Relaxed structures from a DFT study of interstitial O in amorphous InGaZnO4 (cooled at 270 K/ps)

They can include metastable forms and reference structures, such as a clean host or a free molecule. Learned potentials proposed many of the starting structures, and made any amorphous part.

A periodic cell (24 Ga, 24 In, 97 O and 24 Zn atoms, charge -2), relaxed in HSE06:
169
Lattice="12.9558 0 0 0 12.9558 0 0 0 12.9558" pbc="T T T"
O 4.117 4.433 0.146
O 4.639 7.124 0.065
O 9.389 7.319 0.314
O 10.655 2.161 0.444
Ga 10.085 5.628 0.374
O 8.176 0.16 0.47
Zn 4.402 2.519 0.532
O 6.806 10.172 0.484
Zn 7.255 4.204 0.937
O 11.619 4.884 1.017
Ga 2.128 10.524 0.96
Zn 0.129 12.559 1.228
O 1.438 3.842 1.416
Ga 4.319 5.849 1.434
O 3.026 1.446 1.511
O 9.086 4.53 1.52
O 9.527 9.723 1.531
In 0.552 5.654 1.633
O 5.565 12.889 1.597
Ga 6.994 1.01 1.712
O 6.092 2.696 1.673
O 0.422 10.821 1.664
Ga 10.598 3.48 1.81
O 0.011 7.738 1.799
O 0.027 1.331 1.875
Ga 7.677 9.811 2.053
O 2.759 6.444 2.173
Zn 9.143 7.602 2.214
Ga 1.591 2.284 2.285
In 11.404 10.328 2.348
O 5.828 5.352 2.406
Zn 1.976 8.203 2.442
O 2.986 9.932 2.468
O 7.319 8.128 2.659
Zn 4.163 0.59 2.793
O 10.834 12.283 2.783
O 8.028 1.035 3.211
Zn 11.608 1.003 3.329
Ga 5.476 3.597 3.298
O 11.06 2.831 3.393
O 3.663 3.894 3.413
O 7.6 11.024 3.397
O 10.32 6.933 3.485
Zn 9.066 12.328 3.554
O 0.513 5.647 3.717
Zn 6.203 6.943 3.808
Zn 2.496 5.425 3.921
In 12.376 7.367 4.013
O 11.933 9.419 4.05
O 1.575 1.961 4.09
Ga 2.953 10.808 4.115
O 4.13 12.162 4.082
O 4.729 1.849 4.304
O 6.968 3.514 4.367
O 1.558 8.274 4.369
O 4.369 6.691 4.6
O 1.323 11.507 4.662
Ga 7.897 1.89 4.825
Ga 3.092 2.734 4.895
Ga 7.378 10.277 5.057
Zn 11.173 3.147 5.321
O 7.543 6.574 5.255
In 9.524 7.42 5.326
Ga 3.163 7.978 5.251
Zn 0.421 9.842 5.256
O 11.944 0.961 5.402
O 9.057 9.553 5.377
O 3.634 9.73 5.443
In 1.061 0.407 5.505
O 9.078 12.781 5.493
O 9.268 2.809 5.611
O 6.217 8.957 5.596
In 4.938 0.225 5.678
O 2.511 4.375 5.685
In 8.15 4.603 5.689
O 11.565 7.489 6.007
O 6.546 11.535 6.148
O 2.871 1.287 6.234
O 6.737 1.345 6.25
Ga 10.704 12.89 6.342
O 12.312 4.249 6.392
Zn 4.353 5.734 6.383
O 9.857 5.545 6.49
O 2.992 7.039 6.798
O 11.385 11.236 6.77
Ga 1.136 4.526 6.907
Ga 6.977 7.951 6.924
Ga 11.7 5.954 7.032
O 0.923 9.401 7.078
In 4.906 10.216 7.06
In 9.956 9.752 7.235
In 7.833 12.699 7.332
O 4.277 12.173 7.362
O 8.746 7.919 7.484
O 4.816 4.284 7.56
O 7.427 4.273 7.579
O 5.778 6.792 7.647
O 0.801 12.673 7.594
O 0.513 6.096 7.762
O 9.834 0.461 7.977
In 6.228 2.558 7.96
In 1.75 7.858 8.149
In 2.852 0.475 8.231
O 1.809 3.435 8.214
Zn 8.963 5.987 8.186
O 6.381 9.291 8.348
In 12.871 10.671 8.271
O 3.585 9.277 8.548
O 8.683 10.952 8.506
Ga 6.192 5.286 8.707
O 11.33 9.272 8.721
O 4.302 1.898 8.888
O 10.847 6.292 8.894
Ga 12.824 0.492 9.026
O 6.942 0.779 8.95
Zn 10.134 1.992 9.121
O 12.06 2.106 9.06
In 3.639 3.945 9.211
O 9.587 3.723 9.521
In 5.071 8.034 9.5
O 7.747 5.924 9.666
O 11.827 12.039 9.704
O 1.474 1.028 9.785
O 6.099 3.636 9.849
Zn 7.86 9.557 9.758
O 4.783 5.975 9.946
Ga 11.032 7.922 9.863
In 9.745 12.112 9.871
In 0.761 3.067 9.981
O 1.967 7.349 10.139
O 0.984 10.471 10.111
O 3.496 12.376 10.076
In 5.304 0.579 10.248
Ga 10.832 4.896 10.155
In 3.003 10.405 10.27
O 12.557 4.673 10.56
O 2.282 4.505 10.656
O 9.457 8.431 10.667
O 9.722 0.942 10.845
In 7.912 3.992 10.813
Ga 0.833 6.065 10.79
O 6.736 8.393 10.968
O 12.256 7.332 11.084
O 4.168 9.054 11.236
O 8.808 10.952 11.401
Zn 12.663 11.216 11.394
In 8.148 6.966 11.487
O 5.999 12.08 11.549
O 9.733 5.328 11.559
In 2.2 0.572 11.734
Zn 5.149 5.539 11.774
O 4.214 1.32 11.953
O 1.116 2.445 12.02
Zn 2.926 7.622 12.02
O 7.009 5.362 12.306
O 0.185 12.88 12.282
O 7.883 2.728 12.423
Zn 9.803 9.48 12.442
Ga 9.186 1.479 12.489
Zn 5.626 8.846 12.542
O 11.677 9.966 12.525
Ga 7.482 11.638 12.469
Zn 2.177 4.128 12.594
O 1.33 6.224 12.594
In 12.917 8.316 12.766
O 2.877 11.762 12.816
Zn 12.479 1.855 12.876
O 1.875 9.019 12.92
Zn 4.673 12.458 12.951

A periodic cell (24 Ga, 24 In, 96 O and 24 Zn atoms), relaxed in r2SCAN:
168
Lattice="12.9558 0 0 0 12.9558 0 0 0 12.9558" pbc="T T T"
O 4.137 4.449 0.201
Ga 10.115 5.628 0.342
O 4.843 7.044 0.303
O 9.425 7.323 0.279
O 10.457 2.229 0.355
O 6.726 10.213 0.423
O 8.173 0.08 0.468
Zn 4.46 2.535 0.554
Ga 2.11 10.631 0.91
O 11.622 4.851 1.03
Zn 7.16 4.507 1.147
O 2.865 1.429 1.348
Zn 12.769 12.624 1.334
O 9.052 4.535 1.438
O 5.482 0.006 1.475
O 1.53 3.943 1.454
O 9.461 9.735 1.466
O 6.167 2.715 1.618
Ga 4.359 5.732 1.636
O 0.441 10.919 1.636
Ga 6.985 0.977 1.693
In 0.52 5.686 1.662
O 12.809 1.482 1.827
Ga 10.521 3.459 1.802
O 0.065 7.807 1.799
Ga 7.62 9.836 1.998
O 2.755 6.533 2.087
Ga 1.464 2.319 2.21
Zn 9.145 7.637 2.189
In 11.404 10.261 2.2
O 2.962 9.969 2.409
O 5.938 5.305 2.499
Zn 1.974 8.267 2.524
O 7.299 8.129 2.572
O 10.896 12.287 2.645
Zn 4.054 0.577 2.662
O 8.077 0.969 3.148
Ga 5.546 3.5 3.324
O 3.737 4.013 3.336
Zn 11.52 1.037 3.35
O 10.894 2.838 3.421
O 10.363 6.969 3.436
O 7.573 11.028 3.371
Zn 9.109 12.254 3.454
O 0.562 5.714 3.751
Zn 2.523 5.505 3.942
Zn 6.239 7.132 3.926
O 1.576 1.99 4.009
In 12.402 7.432 4.047
O 11.901 9.468 3.994
O 4.076 12.196 3.997
O 4.707 1.852 4.143
Ga 2.92 10.818 4.1
O 7.055 3.377 4.351
O 1.591 8.371 4.419
O 4.348 6.699 4.537
O 1.309 11.561 4.642
Ga 8.003 1.746 4.812
Ga 3.109 2.774 4.767
Ga 7.349 10.243 5.028
O 7.6 6.483 5.204
Ga 3.243 8.053 5.24
Zn 0.291 9.998 5.24
In 9.524 7.393 5.293
O 9.062 9.555 5.336
O 11.941 0.97 5.357
Zn 11.153 3.071 5.367
O 6.277 8.802 5.435
O 3.714 9.809 5.445
O 9.084 12.777 5.419
In 1.07 0.461 5.496
In 4.901 0.2 5.616
In 8.207 4.529 5.63
O 9.284 2.696 5.72
O 2.555 4.365 5.664
O 11.595 7.482 6.034
O 2.933 1.358 6.134
O 6.703 1.256 6.163
O 6.477 11.458 6.162
Zn 4.358 5.707 6.346
Ga 10.719 12.874 6.309
O 12.35 4.121 6.401
O 9.916 5.486 6.442
O 11.463 11.217 6.671
O 3.087 7.09 6.778
Ga 1.18 4.365 6.902
Ga 6.972 7.987 6.931
Ga 11.727 5.868 6.979
O 0.943 9.505 7
In 10.018 9.712 7.174
In 4.794 10.307 7.218
In 7.829 12.664 7.307
O 4.22 12.287 7.436
O 4.847 4.271 7.539
O 8.758 7.888 7.454
O 7.471 4.281 7.553
O 5.791 6.786 7.643
O 0.871 12.802 7.63
O 0.556 5.968 7.686
In 6.27 2.55 7.818
O 9.899 0.429 7.937
In 1.595 7.8 7.904
Zn 8.997 5.954 8.132
In 2.884 0.761 8.182
O 1.915 3.266 8.225
O 6.364 9.296 8.3
In 12.905 10.736 8.26
O 8.703 10.914 8.427
O 3.557 9.256 8.648
Ga 6.243 5.271 8.665
O 11.394 9.272 8.69
O 7.178 0.938 8.897
O 10.886 6.286 8.851
O 4.43 1.893 8.995
Zn 10.231 1.941 9.097
Ga 0.036 0.454 9.21
O 12.18 2.053 9.214
In 3.75 3.944 9.284
O 9.684 3.683 9.474
In 5.072 7.973 9.485
O 7.79 5.89 9.639
Zn 7.868 9.565 9.723
O 11.847 12.032 9.699
Ga 11.046 7.917 9.82
In 9.753 12.088 9.801
O 6.151 3.544 9.854
O 1.708 0.877 9.985
In 0.843 3.088 10.032
O 4.85 5.878 9.972
O 1.74 7.555 9.951
Ga 10.897 4.887 10.115
O 0.959 10.687 10.154
O 12.634 4.74 10.517
In 2.525 9.538 10.519
In 5.941 1.353 10.59
O 9.471 8.436 10.622
O 2.317 4.592 10.661
O 9.91 0.869 10.848
In 8.007 3.986 10.781
Ga 0.863 6.161 10.769
O 6.748 8.383 10.93
O 12.206 7.336 11.123
O 8.756 10.917 11.317
O 4.136 8.661 11.358
O 6.064 12.308 11.377
O 9.767 5.279 11.527
In 8.178 6.954 11.454
Zn 12.592 11.309 11.464
Zn 5.19 5.561 11.847
O 4.23 1.424 11.923
O 7.568 2.271 11.879
In 2.13 0.758 12.123
O 0.997 2.57 12.09
O 7.075 5.286 12.296
O 0.065 0.012 12.37
Ga 9.094 1.363 12.382
Zn 9.758 9.483 12.395
Ga 7.431 11.638 12.372
Zn 2.203 4.2 12.61
O 1.382 6.33 12.582
Zn 5.686 8.752 12.57
O 11.629 10.028 12.634
Zn 3.023 7.489 12.693
O 1.856 9.156 12.723
O 2.909 11.803 12.706
Zn 12.275 1.886 12.782
In 12.882 8.355 12.766
Zn 4.716 12.482 12.754
